Relaxed structures from a DFT study of the Si vacancy at the C core of the basal 90° Shockley partial in SiC (P63mc)

They can include metastable forms and reference structures, such as a clean host or a free molecule. Learned potentials proposed many of the starting structures, and made any amorphous part.

The defect in the dipole's cell (C448Si447, charge -2), relaxed in r2SCAN:
895
Lattice="19.5527 -20.1928 -1.5565 17.7566 20.1928 1.5522 0 0 12.3107" pbc="T T T"
C 17.573 -17.964 -0.019
Si 19.367 -17.342 -0.017
C 19.449 -15.447 -0.015
Si 15.935 -14.795 -0.013
Si 21.24 -14.824 -0.017
C 15.966 -12.904 -0.013
C 21.279 -12.919 -0.017
Si 14.202 -12.272 -0.011
Si 19.509 -12.288 -0.015
Si 24.851 -12.317 -0.023
C 14.201 -10.401 -0.011
C 19.518 -10.395 -0.014
C 24.864 -10.401 -0.018
Si 12.425 -9.784 -0.007
Si 17.739 -9.765 -0.012
Si 23.083 -9.759 -0.016
Si 28.43 -9.772 -0.019
C 12.41 -7.914 -0.007
C 17.719 -7.873 -0.012
C 23.075 -7.846 -0.014
C 28.441 -7.838 -0.012
Si 8.886 -7.335 -0.014
Si 14.167 -7.277 -0.009
Si 19.487 -7.241 -0.013
Si 24.858 -7.202 -0.013
Si 30.234 -7.213 -0.02
C 8.892 -5.494 -0.02
C 14.128 -5.403 -0.009
C 19.436 -5.351 -0.014
C 24.829 -5.288 -0.009
C 30.261 -5.293 -0.024
Si 5.433 -4.78 -0.012
Si 10.626 -4.83 -0.011
Si 15.868 -4.745 -0.013
Si 21.199 -4.707 -0.016
Si 32.083 -4.693 -0.014
Si 26.619 -4.622 0.026
C 10.622 -2.973 -0.014
C 5.532 -2.886 -0.015
C 15.768 -2.855 -0.013
C 21.085 -2.811 -0.02
C 32.164 -2.786 -0.02
Si 8.904 -2.261 0.028
Si 13.97 -2.251 -0.015
Si 3.828 -2.222 0.005
Si 19.261 -2.197 -0.017
Si 24.64 -2.116 0.005
Si 30.376 -2.11 -0.032
C 4.123 -0.335 0.037
C 19.05 -0.312 -0.017
C 36.016 -0.302 -0.012
C 26.563 -2.686 0.086
Si 6.052 0.254 0.081
Si 27.166 0.537 0.367
Si 9.234 -0.04 1.209
Si 25.075 0.536 1.397
C 8.919 2.01 1.431
C 20.222 -17.979 1.523
Si 22.033 -17.363 1.525
C 22.112 -15.463 1.522
C 16.802 -15.433 1.524
Si 23.916 -14.853 1.517
Si 18.582 -14.809 1.524
C 13.321 -12.882 1.528
C 18.619 -12.912 1.524
C 23.948 -12.938 1.518
Si 16.853 -12.281 1.525
Si 22.176 -12.297 1.522
C 11.545 -10.409 1.532
C 16.857 -10.398 1.525
C 22.188 -10.395 1.523
C 27.537 -10.418 1.52
Si 9.77 -9.799 1.534
Si 15.08 -9.773 1.528
Si 20.407 -9.763 1.525
Si 25.759 -9.762 1.522
C 9.763 -7.939 1.532
C 15.061 -7.892 1.527
C 20.39 -7.862 1.525
C 25.761 -7.836 1.525
Si 11.521 -7.306 1.532
Si 16.82 -7.254 1.526
Si 22.166 -7.227 1.525
Si 27.549 -7.195 1.531
C 6.247 -5.46 1.536
C 11.5 -5.444 1.533
C 16.771 -5.371 1.525
C 22.118 -5.332 1.525
C 27.557 -5.272 1.542
Si 8.024 -4.896 1.514
Si 13.235 -4.78 1.528
Si 18.522 -4.725 1.524
Si 23.891 -4.678 1.528
Si 29.386 -4.66 1.529
C 8.046 -3.088 1.491
C 2.904 -2.862 1.538
C 13.163 -2.897 1.53
C 18.408 -2.832 1.521
C 23.775 -2.782 1.529
C 29.455 -2.762 1.53
Si 11.385 -2.304 1.522
Si 16.597 -2.216 1.524
Si 21.935 -2.175 1.524
Si 33.121 -2.175 1.523
C 11.092 -0.437 1.509
C 1.36 -0.314 1.532
C 16.36 -0.332 1.524
C 21.689 -0.292 1.52
C 33.358 -0.282 1.494
Si 3.185 0.303 1.538
Si 14.51 0.275 1.529
Si 19.886 0.329 1.525
Si 35.162 0.336 1.515
Si 29.924 0.393 1.521
C 3.347 2.197 1.541
C 14.363 2.17 1.523
C 19.719 2.221 1.528
C 24.906 2.387 1.546
Si 10.702 2.692 1.5
Si 5.176 2.79 1.541
Si 16.134 2.813 1.526
Si 21.462 2.867 1.531
Si 31.855 2.894 1.541
C 10.665 4.622 1.52
C 5.24 4.696 1.534
C 16.056 4.706 1.53
C 21.391 4.752 1.54
C 31.916 4.78 1.542
Si 7.053 5.288 1.511
Si 12.446 5.287 1.526
Si 17.826 5.352 1.534
Si 23.141 5.408 1.549
Si 28.421 5.461 1.548
C 7.073 7.219 1.526
C 12.433 7.209 1.533
C 17.792 7.249 1.538
C 23.115 7.286 1.548
C 28.422 7.324 1.545
Si 10.646 7.836 1.531
Si 16.005 7.864 1.536
Si 21.338 7.893 1.543
C 10.654 9.762 1.537
C 16.004 9.761 1.54
C 21.328 9.77 1.544
C 26.641 9.781 1.547
Si 14.226 10.395 1.539
Si 19.559 10.403 1.543
Si 24.866 10.396 1.547
C 14.252 12.304 1.543
C 19.577 12.294 1.546
C 24.867 12.261 1.548
Si 16.043 12.929 1.545
Si 21.356 12.915 1.548
C 16.101 14.823 1.548
Si 17.902 15.454 1.55
Si 16.266 17.995 1.548
Si 6.378 -2.36 1.568
Si 27.661 -2.095 1.603
C 30.079 2.288 1.556
Si 26.658 2.993 1.599
C 26.66 4.848 1.573
Si 26.647 7.923 1.552
C 21.404 14.797 1.55
C 18.013 17.349 1.552
C 28.153 -0.24 1.733
C 6.748 -0.527 1.787
C 8.236 -0.567 2.626
Si 8.781 -2.383 3.006
Si 24.681 -2.12 3.037
C 30.819 -0.25 3.011
C 24.408 -0.237 2.993
Si 22.549 0.361 3.038
Si 32.564 0.359 3.048
Si 7.925 2.674 2.984
C 7.944 4.618 3.029
C 17.571 -17.966 3.062
Si 19.366 -17.344 3.064
C 19.448 -15.449 3.063
Si 15.946 -14.782 3.065
Si 21.239 -14.825 3.062
C 15.972 -12.897 3.065
C 21.278 -12.92 3.061
Si 14.204 -12.274 3.068
Si 19.509 -12.289 3.063
Si 24.854 -12.322 3.056
C 14.202 -10.403 3.068
C 19.517 -10.396 3.064
C 24.866 -10.404 3.06
Si 12.426 -9.787 3.068
Si 17.739 -9.766 3.065
Si 23.084 -9.76 3.062
Si 28.43 -9.772 3.062
C 12.413 -7.92 3.066
C 17.718 -7.874 3.065
C 23.076 -7.847 3.063
C 28.441 -7.838 3.07
Si 8.882 -7.338 3.074
Si 14.168 -7.28 3.065
Si 19.486 -7.242 3.064
Si 24.858 -7.204 3.064
Si 30.234 -7.213 3.072
C 8.879 -5.492 3.07
C 14.131 -5.407 3.062
C 19.434 -5.352 3.063
C 24.832 -5.292 3.064
C 30.263 -5.293 3.081
Si 5.412 -4.81 3.087
Si 10.612 -4.826 3.066
Si 15.868 -4.745 3.064
Si 21.197 -4.708 3.062
Si 32.091 -4.701 3.072
Si 26.622 -4.624 3.071
C 5.487 -2.937 3.104
C 10.567 -2.94 3.065
C 15.767 -2.854 3.063
C 21.078 -2.816 3.06
C 32.185 -2.805 3.076
C 26.572 -2.69 3.074
Si 3.785 -2.241 3.09
Si 13.967 -2.249 3.069
Si 19.257 -2.198 3.06
Si 30.415 -2.114 3.067
C 13.67 -0.371 3.094
C 3.955 -0.345 3.097
C 19.035 -0.315 3.052
C 35.996 -0.302 3.062
Si 5.752 0.237 3.148
Si 11.768 0.205 3.124
Si 0.502 0.321 3.074
Si 17.225 0.309 3.054
C 6.046 2.129 3.068
C 11.637 2.104 3.066
C 17.06 2.203 3.06
C 22.35 2.248 3.072
C 32.706 2.254 3.073
C 27.522 2.377 3.145
Si 13.426 2.765 3.067
Si 18.813 2.842 3.064
Si 24.065 2.932 3.095
Si 34.483 2.869 3.073
Si 29.273 2.999 3.091
C 13.363 4.668 3.066
C 18.733 4.73 3.072
C 24.026 4.803 3.098
C 29.295 4.851 3.082
Si 9.745 5.251 3.056
Si 15.141 5.325 3.07
Si 20.492 5.376 3.077
Si 25.778 5.449 3.107
Si 31.066 5.437 3.081
C 9.751 7.192 3.068
C 15.114 7.232 3.075
C 20.459 7.265 3.081
C 25.766 7.315 3.094
Si 7.973 7.846 3.068
Si 13.323 7.846 3.074
Si 18.678 7.879 3.078
Si 23.99 7.911 3.088
Si 29.306 7.923 3.085
C 13.328 9.758 3.078
C 18.671 9.767 3.08
C 23.981 9.775 3.086
Si 11.549 10.408 3.077
Si 16.897 10.398 3.08
Si 22.209 10.397 3.085
C 11.568 12.336 3.081
C 16.92 12.297 3.083
C 22.213 12.272 3.087
Si 13.367 12.945 3.081
Si 18.704 12.923 3.085
Si 23.986 12.875 3.086
C 13.414 14.847 3.083
C 18.76 14.812 3.088
Si 20.552 15.439 3.089
Si 15.227 15.466 3.085
C 15.331 17.364 3.084
Si 18.927 17.983 3.088
Si 27.873 0.564 3.44
Si 8.298 0.192 4.366
Si 29.969 0.539 4.469
C 8.772 2.063 4.531
C 20.225 -17.978 4.604
Si 22.036 -17.363 4.608
C 22.113 -15.463 4.601
C 16.8 -15.435 4.603
Si 23.917 -14.852 4.596
Si 18.582 -14.811 4.604
C 13.318 -12.889 4.607
C 18.619 -12.913 4.603
C 23.949 -12.938 4.595
Si 16.854 -12.281 4.605
Si 22.177 -12.298 4.599
C 11.546 -10.407 4.608
C 16.857 -10.398 4.605
C 22.188 -10.395 4.601
C 27.536 -10.42 4.598
Si 9.769 -9.799 4.614
Si 15.081 -9.773 4.606
Si 20.407 -9.762 4.602
Si 25.76 -9.762 4.6
C 9.762 -7.939 4.614
C 15.061 -7.892 4.604
C 20.392 -7.86 4.602
C 25.76 -7.834 4.604
Si 11.524 -7.316 4.602
Si 16.82 -7.255 4.603
Si 22.169 -7.225 4.602
Si 27.544 -7.185 4.609
C 6.255 -5.458 4.622
C 11.507 -5.459 4.595
C 16.772 -5.372 4.601
C 22.125 -5.326 4.601
C 27.535 -5.248 4.621
Si 8.018 -4.86 4.608
Si 13.244 -4.795 4.603
Si 18.523 -4.726 4.601
Si 23.903 -4.671 4.601
Si 29.34 -4.609 4.606
C 8.048 -3.015 4.593
C 2.888 -2.863 4.629
C 13.181 -2.92 4.6
C 18.412 -2.834 4.599
C 23.809 -2.767 4.591
C 29.338 -2.633 4.602
Si 11.405 -2.363 4.624
Si 6.369 -2.287 4.645
Si 16.607 -2.216 4.598
Si 21.947 -2.173 4.592
Si 33.133 -2.177 4.606
C 1.328 -0.315 4.622
C 16.399 -0.332 4.593
C 21.689 -0.292 4.566
C 33.362 -0.284 4.603
Si 3.138 0.302 4.641
Si 14.575 0.28 4.597
Si 19.884 0.328 4.582
Si 35.164 0.335 4.612
Si 25.115 0.387 4.593
C 3.345 2.195 4.622
C 14.386 2.175 4.596
C 19.714 2.221 4.601
C 24.953 2.286 4.627
C 30.137 2.39 4.619
Si 10.658 2.658 4.591
Si 5.184 2.786 4.622
Si 16.146 2.818 4.6
Si 21.455 2.867 4.608
Si 31.889 2.936 4.615
C 10.642 4.603 4.6
C 5.243 4.692 4.61
C 16.063 4.71 4.607
C 21.388 4.753 4.616
C 26.658 4.835 4.648
C 31.936 4.808 4.617
Si 7.06 5.265 4.595
Si 12.436 5.278 4.605
Si 17.83 5.355 4.611
Si 23.135 5.421 4.625
Si 28.421 5.45 4.631
C 7.077 7.206 4.606
C 12.428 7.204 4.61
C 17.794 7.251 4.616
C 23.111 7.294 4.626
C 28.422 7.317 4.626
Si 10.644 7.836 4.609
Si 16.006 7.865 4.614
Si 21.335 7.895 4.622
Si 26.648 7.921 4.631
C 10.654 9.762 4.615
C 16.004 9.762 4.617
C 21.325 9.77 4.624
C 26.641 9.779 4.627
Si 14.226 10.397 4.617
Si 19.555 10.4 4.622
Si 24.865 10.393 4.626
C 14.251 12.307 4.62
C 19.571 12.289 4.625
C 24.864 12.258 4.627
Si 16.042 12.929 4.622
Si 21.348 12.906 4.627
C 16.099 14.824 4.624
C 21.388 14.783 4.632
Si 17.9 15.454 4.627
C 18.009 17.351 4.628
Si 16.259 17.994 4.624
Si 27.38 -2.066 4.669
C 6.532 -0.394 4.697
Si 26.664 2.975 4.672
C 11.005 -0.537 4.781
C 26.891 -0.233 4.794
C 9.485 -0.571 5.517
C 17.575 -17.965 6.139
Si 19.37 -17.344 6.144
C 19.45 -15.448 6.142
Si 15.936 -14.795 6.142
Si 21.242 -14.825 6.141
C 15.966 -12.905 6.142
C 21.28 -12.92 6.139
Si 14.202 -12.273 6.144
Si 19.51 -12.289 6.141
Si 24.853 -12.321 6.135
C 14.202 -10.402 6.144
C 19.518 -10.396 6.141
C 24.864 -10.404 6.138
Si 12.426 -9.787 6.147
Si 17.74 -9.765 6.142
Si 23.084 -9.76 6.14
Si 28.43 -9.772 6.137
C 12.412 -7.919 6.145
C 17.719 -7.873 6.142
C 23.075 -7.847 6.141
C 28.441 -7.838 6.143
Si 14.169 -7.281 6.145
Si 19.487 -7.241 6.141
Si 24.858 -7.203 6.142
Si 30.234 -7.213 6.135
C 8.886 -5.473 6.15
C 14.134 -5.409 6.143
C 19.436 -5.351 6.14
C 24.829 -5.288 6.147
C 30.261 -5.293 6.131
Si 15.873 -4.747 6.141
Si 21.2 -4.707 6.139
Si 32.084 -4.693 6.142
C 15.78 -2.859 6.138
C 21.087 -2.811 6.134
C 32.165 -2.786 6.136
Si 8.983 -2.356 6.056
Si 13.99 -2.252 6.138
Si 19.264 -2.198 6.135
Si 30.377 -2.11 6.123
C 13.786 -0.369 6.135
C 19.058 -0.313 6.132
C 24.229 -0.261 6.096
C 36.011 -0.303 6.149
C 30.641 -0.218 6.076
Si 17.241 0.309 6.134
Si 22.483 0.351 6.118
Si 32.498 0.369 6.121
C 11.675 2.111 6.12
C 17.063 2.203 6.14
C 22.34 2.247 6.143
Si 7.928 2.663 6.13
Si 13.446 2.78 6.131
Si 18.816 2.841 6.144
Si 24.059 2.936 6.149
C 7.951 4.611 6.141
C 13.373 4.679 6.141
Si 9.747 5.253 6.142
Si 15.147 5.331 6.146
C 9.752 7.193 6.147
Si 7.974 7.844 6.147
Si 13.325 7.846 6.149
Si 8.879 -7.324 6.154
Si 10.646 -4.875 6.154
Si 5.423 -4.781 6.163
Si 26.619 -4.622 6.182
C 10.666 -3.054 6.154
C 5.503 -2.908 6.174
C 26.563 -2.686 6.242
Si 3.797 -2.223 6.173
Si 24.639 -2.116 6.16
C 3.965 -0.333 6.178
Si 11.961 0.219 6.172
Si 0.505 0.321 6.167
Si 5.811 0.256 6.243
C 6.055 2.153 6.166
C 32.695 2.256 6.152
C 27.51 2.354 6.224
Si 29.264 2.948 6.173
Si 34.48 2.866 6.155
C 18.735 4.73 6.151
C 24.022 4.805 6.157
C 29.288 4.82 6.168
Si 20.494 5.375 6.156
Si 25.777 5.447 6.181
Si 31.059 5.426 6.158
C 15.118 7.235 6.152
C 20.46 7.265 6.161
C 25.765 7.313 6.171
Si 18.678 7.88 6.157
Si 23.99 7.911 6.167
Si 29.306 7.925 6.162
C 13.33 9.757 6.154
C 18.67 9.767 6.16
C 23.982 9.775 6.166
Si 11.551 10.403 6.155
Si 16.896 10.398 6.158
Si 22.21 10.398 6.164
C 11.574 12.325 6.159
C 16.919 12.297 6.162
C 22.216 12.275 6.166
Si 13.37 12.943 6.161
Si 18.702 12.923 6.165
Si 23.991 12.878 6.169
C 13.42 14.844 6.165
C 18.756 14.811 6.168
Si 20.546 15.438 6.174
Si 15.231 15.465 6.166
C 15.339 17.364 6.168
Si 18.915 17.983 6.175
Si 27.165 0.537 6.522
Si 9.282 0.019 7.45
Si 25.073 0.535 7.552
C 8.937 1.994 7.632
C 20.228 -17.977 7.686
C 22.114 -15.463 7.682
C 16.801 -15.432 7.68
Si 23.919 -14.856 7.677
Si 18.582 -14.808 7.679
C 13.321 -12.881 7.684
C 18.619 -12.911 7.679
C 23.949 -12.94 7.676
Si 16.853 -12.281 7.68
Si 22.177 -12.298 7.678
C 11.546 -10.406 7.688
C 16.857 -10.398 7.681
C 22.189 -10.395 7.679
C 27.537 -10.418 7.675
Si 9.768 -9.795 7.691
Si 15.081 -9.774 7.684
Si 20.407 -9.763 7.68
Si 25.76 -9.762 7.677
C 9.763 -7.933 7.69
C 15.062 -7.893 7.683
C 20.39 -7.862 7.68
C 25.761 -7.836 7.681
Si 11.53 -7.319 7.691
Si 16.821 -7.256 7.682
Si 22.166 -7.228 7.68
Si 27.549 -7.194 7.686
C 11.517 -5.47 7.693
C 6.278 -5.418 7.698
C 16.774 -5.373 7.68
C 22.118 -5.332 7.68
C 27.557 -5.272 7.698
Si 8.051 -4.782 7.688
Si 13.245 -4.787 7.682
Si 18.525 -4.726 7.679
Si 23.891 -4.678 7.683
Si 29.385 -4.66 7.684
C 2.906 -2.855 7.713
C 8.138 -2.903 7.674
C 13.193 -2.906 7.677
C 18.417 -2.834 7.676
C 23.774 -2.782 7.684
C 29.455 -2.761 7.685
Si 11.42 -2.316 7.68
Si 6.432 -2.235 7.692
Si 16.612 -2.218 7.677
Si 21.935 -2.175 7.679
Si 33.121 -2.175 7.681
C 6.645 -0.412 7.701
C 11.191 -0.442 7.679
C 1.351 -0.312 7.714
C 16.409 -0.333 7.678
C 21.689 -0.293 7.675
C 33.36 -0.282 7.654
Si 3.177 0.302 7.73
Si 14.59 0.279 7.68
Si 19.886 0.328 7.68
Si 35.164 0.335 7.678
Si 29.925 0.393 7.676
C 3.349 2.199 7.705
C 14.382 2.175 7.676
C 19.719 2.221 7.684
C 30.079 2.288 7.711
C 24.906 2.387 7.701
Si 10.72 2.692 7.663
Si 5.18 2.797 7.697
Si 16.145 2.819 7.68
Si 21.461 2.867 7.686
Si 31.855 2.894 7.696
C 10.67 4.624 7.675
C 5.24 4.701 7.69
C 16.062 4.711 7.686
C 21.391 4.751 7.696
C 26.66 4.848 7.728
C 31.916 4.78 7.697
Si 7.058 5.275 7.678
Si 12.45 5.291 7.681
Si 17.83 5.355 7.69
Si 23.141 5.408 7.705
Si 28.421 5.461 7.703
C 7.075 7.213 7.685
C 12.434 7.211 7.688
C 17.794 7.251 7.695
C 23.115 7.287 7.705
C 28.422 7.325 7.7
Si 10.646 7.836 7.688
Si 16.006 7.866 7.693
Si 21.338 7.894 7.701
Si 26.646 7.923 7.709
C 10.654 9.762 7.693
C 16.005 9.763 7.697
C 21.328 9.772 7.703
C 26.64 9.781 7.706
Si 14.226 10.395 7.696
Si 19.558 10.403 7.7
Si 24.866 10.398 7.706
C 14.252 12.304 7.7
C 19.575 12.293 7.703
C 24.866 12.264 7.708
Si 16.043 12.929 7.702
Si 21.353 12.915 7.706
C 16.1 14.824 7.705
C 21.398 14.793 7.711
Si 17.9 15.454 7.71
C 18.01 17.35 7.716
Si 16.263 17.995 7.709
Si 27.661 -2.095 7.758
Si 26.657 2.993 7.754
C 28.153 -0.24 7.888
C 24.407 -0.237 9.149
C 17.57 -17.963 9.218
Si 19.365 -17.34 9.22
C 19.447 -15.446 9.219
Si 15.945 -14.781 9.22
Si 21.239 -14.823 9.218
C 15.972 -12.896 9.221
C 21.278 -12.919 9.217
Si 14.204 -12.274 9.224
Si 19.508 -12.288 9.219
Si 24.855 -12.321 9.211
C 14.203 -10.403 9.224
C 19.517 -10.395 9.219
C 24.865 -10.403 9.216
Si 12.428 -9.787 9.227
Si 17.739 -9.766 9.221
Si 23.084 -9.76 9.217
Si 28.43 -9.771 9.216
C 12.416 -7.922 9.229
C 17.718 -7.874 9.221
C 23.076 -7.847 9.219
C 28.441 -7.837 9.226
Si 8.882 -7.311 9.224
Si 14.17 -7.279 9.223
Si 19.486 -7.242 9.22
Si 24.858 -7.204 9.219
Si 30.234 -7.213 9.227
C 8.887 -5.456 9.222
C 14.135 -5.407 9.221
C 19.434 -5.353 9.219
C 24.831 -5.291 9.219
C 30.263 -5.293 9.236
Si 5.443 -4.758 9.241
Si 10.631 -4.825 9.218
Si 15.874 -4.746 9.22
Si 21.197 -4.709 9.219
Si 32.09 -4.701 9.227
Si 26.622 -4.624 9.226
C 10.647 -2.98 9.212
C 15.782 -2.857 9.218
C 21.079 -2.816 9.217
C 32.183 -2.805 9.232
C 26.571 -2.69 9.229
Si 13.991 -2.25 9.218
Si 3.837 -2.214 9.247
Si 19.26 -2.199 9.218
Si 24.681 -2.12 9.193
Si 30.414 -2.114 9.222
C 13.764 -0.369 9.224
C 19.043 -0.316 9.214
C 30.817 -0.25 9.167
C 36.003 -0.301 9.23
Si 11.926 0.22 9.199
Si 0.514 0.323 9.249
Si 5.947 0.275 9.224
Si 17.238 0.309 9.219
Si 22.548 0.361 9.195
Si 32.563 0.359 9.204
C 11.673 2.11 9.21
C 6.07 2.163 9.219
C 17.063 2.203 9.219
C 22.349 2.248 9.228
C 32.706 2.255 9.229
Si 7.94 2.631 9.17
Si 2.49 2.83 9.245
Si 13.444 2.778 9.218
Si 18.815 2.843 9.221
Si 34.483 2.87 9.229
Si 29.273 3 9.246
C 7.958 4.6 9.2
C 13.371 4.676 9.221
C 18.735 4.731 9.228
C 29.295 4.852 9.237
Si 9.746 5.246 9.212
Si 15.146 5.33 9.226
Si 20.493 5.377 9.233
Si 31.066 5.438 9.236
C 9.753 7.19 9.224
C 15.117 7.235 9.23
C 20.459 7.266 9.238
Si 7.975 7.846 9.223
Si 13.323 7.845 9.229
Si 18.679 7.881 9.235
Si 23.99 7.913 9.245
Si 29.306 7.925 9.24
C 13.328 9.758 9.234
C 18.672 9.769 9.238
C 23.983 9.778 9.243
Si 11.549 10.408 9.232
Si 16.898 10.4 9.236
Si 22.214 10.407 9.241
C 11.568 12.336 9.237
C 16.922 12.299 9.24
C 22.226 12.288 9.244
Si 13.367 12.946 9.237
Si 18.706 12.927 9.242
Si 24.002 12.906 9.246
C 13.413 14.848 9.239
C 18.763 14.815 9.247
Si 15.227 15.466 9.243
C 15.331 17.365 9.244
C 5.554 -2.874 9.25
Si 8.997 -2.141 9.285
C 4.055 -0.327 9.27
C 27.522 2.377 9.3
Si 24.065 2.932 9.251
C 24.025 4.803 9.254
Si 25.777 5.449 9.262
C 25.766 7.314 9.25
Si 20.556 15.447 9.253
Si 18.929 17.986 9.258
Si 27.873 0.564 9.594
C 9.47 -0.525 10.316
Si 29.967 0.539 10.624
Si 23.918 -14.854 10.749
C 23.808 -2.767 10.747
Si 11.415 -2.337 10.748
Si 21.947 -2.173 10.749
C 11.003 -0.479 10.667
C 21.689 -0.292 10.726
Si 19.884 0.328 10.744
C 8.463 0.375 10.666
Si 25.115 0.387 10.749
C 8.754 1.938 10.739
Si 10.658 2.627 10.739
Si 7.065 5.269 10.745
C 20.226 -17.975 10.756
Si 22.038 -17.36 10.757
C 22.113 -15.461 10.755
C 16.799 -15.434 10.758
Si 18.58 -14.809 10.758
C 13.318 -12.888 10.762
C 18.618 -12.912 10.758
C 23.949 -12.939 10.75
Si 16.853 -12.28 10.76
Si 22.176 -12.297 10.754
C 11.546 -10.407 10.765
C 16.856 -10.397 10.761
C 22.189 -10.394 10.756
C 27.536 -10.419 10.752
Si 9.77 -9.796 10.764
Si 15.08 -9.772 10.762
Si 20.407 -9.762 10.758
Si 25.76 -9.761 10.755
C 9.765 -7.937 10.759
C 15.061 -7.891 10.763
C 20.392 -7.86 10.758
C 25.76 -7.834 10.759
Si 11.524 -7.307 10.763
Si 16.821 -7.254 10.76
Si 22.169 -7.225 10.758
Si 27.544 -7.185 10.765
C 6.276 -5.436 10.77
C 11.507 -5.449 10.761
C 16.772 -5.371 10.76
C 22.125 -5.326 10.757
C 27.535 -5.248 10.776
Si 8.043 -4.813 10.766
Si 13.243 -4.788 10.758
Si 18.523 -4.726 10.758
Si 23.902 -4.671 10.756
Si 29.34 -4.61 10.761
C 8.122 -2.966 10.766
C 2.914 -2.851 10.779
C 13.188 -2.911 10.756
C 18.411 -2.834 10.758
C 29.337 -2.633 10.757
Si 6.49 -2.215 10.772
Si 16.606 -2.217 10.759
Si 33.132 -2.176 10.762
Si 27.379 -2.066 10.824
C 1.382 -0.311 10.789
C 6.907 -0.262 10.776
C 16.399 -0.333 10.76
C 33.36 -0.283 10.759
Si 3.229 0.305 10.802
Si 14.577 0.28 10.757
Si 35.162 0.337 10.769
C 3.367 2.197 10.786
C 14.387 2.175 10.756
C 19.714 2.221 10.76
C 24.953 2.286 10.783
C 30.136 2.39 10.774
Si 5.206 2.777 10.777
Si 16.147 2.819 10.759
Si 21.455 2.867 10.764
Si 31.888 2.937 10.77
Si 26.664 2.975 10.828
C 10.635 4.585 10.752
C 5.251 4.688 10.771
C 16.063 4.71 10.763
C 21.388 4.753 10.771
C 26.658 4.835 10.804
C 31.936 4.809 10.772
Si 12.433 5.27 10.758
Si 17.83 5.355 10.768
Si 23.135 5.421 10.781
Si 28.421 5.451 10.786
C 7.077 7.209 10.759
C 12.426 7.199 10.765
C 17.794 7.252 10.772
C 23.111 7.295 10.782
C 28.421 7.318 10.781
Si 10.644 7.836 10.763
Si 16.006 7.866 10.77
Si 21.336 7.899 10.777
Si 26.647 7.922 10.786
C 10.654 9.762 10.77
C 16.005 9.763 10.774
C 21.328 9.776 10.778
C 26.641 9.78 10.781
Si 14.226 10.397 10.772
Si 19.56 10.406 10.777
Si 24.868 10.402 10.781
C 14.252 12.307 10.776
C 19.58 12.297 10.78
C 24.87 12.27 10.781
Si 16.043 12.93 10.778
Si 21.36 12.923 10.783
C 16.1 14.825 10.781
C 21.412 14.805 10.788
Si 17.902 15.457 10.785
C 18.011 17.353 10.792
Si 16.262 17.996 10.785
C 26.891 -0.233 10.949
C 30.639 -0.218 12.231
Si 11.842 0.217 12.247
C 13.699 -0.372 12.27
C 24.23 -0.261 12.252
Si 0.513 0.324 12.31
Si 17.227 0.309 12.3
Si 22.485 0.352 12.275
Si 32.495 0.37 12.276
C 6.091 2.149 12.343
C 11.662 2.108 12.274
C 17.06 2.202 12.3
C 22.341 2.247 12.299
C 32.693 2.256 12.307
Si 7.941 2.688 12.28
Si 13.437 2.772 12.286
Si 18.814 2.84 12.302
Si 24.06 2.936 12.305
Si 29.264 2.948 12.329
Si 34.478 2.868 12.309
C 7.953 4.625 12.285
C 13.366 4.672 12.296
C 18.734 4.729 12.307
C 24.023 4.805 12.312
C 29.288 4.82 12.323
Si 9.748 5.252 12.291
Si 15.143 5.327 12.3
Si 20.493 5.375 12.311
Si 25.777 5.447 12.336
Si 31.059 5.427 12.314
C 9.754 7.193 12.301
C 15.115 7.232 12.306
C 20.459 7.265 12.314
C 25.765 7.313 12.326
Si 7.974 7.846 12.299
Si 13.323 7.843 12.304
Si 18.678 7.881 12.312
Si 23.99 7.912 12.321
Si 29.306 7.925 12.318
C 13.329 9.755 12.309
C 18.672 9.769 12.314
C 23.983 9.777 12.319
Si 11.551 10.403 12.31
Si 16.897 10.399 12.313
Si 22.213 10.404 12.318
C 11.574 12.325 12.315
C 16.922 12.299 12.316
C 22.224 12.284 12.32
Si 13.37 12.943 12.316
Si 18.707 12.927 12.318
Si 24 12.895 12.32
C 13.419 14.844 12.32
C 18.764 14.816 12.322
Si 20.558 15.449 12.324
Si 15.23 15.465 12.32
C 15.337 17.363 12.323
Si 18.936 17.988 12.329
C 27.51 2.354 12.379
